Relaxed crystal structures

Cd32Te16Se16I (I-42m), no spin, relaxed in r2SCAN+rVV10:
{"group": "I-42m", "cell": {"a": 12.776, "c": 25.167}, "sites": [["I", "2a", 0, 0, 0], ["Te", "4e", 0, 0, 0.1326], ["Te", "4e", 0, 0, 0.3749], ["Te", "8h", 0, 0.5, 0.1281], ["Te", "8i", 0.25, 0.25, 0.124], ["Te", "8i", 0.2451, 0.2451, 0.3723], ["Se", "8f", 0.2696, 0, 0], ["Se", "8g", 0.2466, 0, 0.5], ["Se", "16j", 0.2495, 0.0002, 0.2514], ["Cd", "8i", 0.1362, 0.1362, 0.9408], ["Cd", "8i", 0.1289, 0.1289, 0.1941], ["Cd", "8i", 0.1233, 0.1233, 0.4425], ["Cd", "8i", 0.1256, 0.1256, 0.6907], ["Cd", "16j", 0.6176, 0.1263, 0.9407], ["Cd", "16j", 0.6262, 0.1223, 0.1937]]}

CdCl2 (R-3m), no spin, relaxed in r2SCAN+rVV10:
{"group": "R-3m", "cell": {"a": 3.833, "c": 17.448}, "sites": [["Cd", "3a", 0, 0, 0], ["Cl", "6c", 0, 0, 0.2511]]}
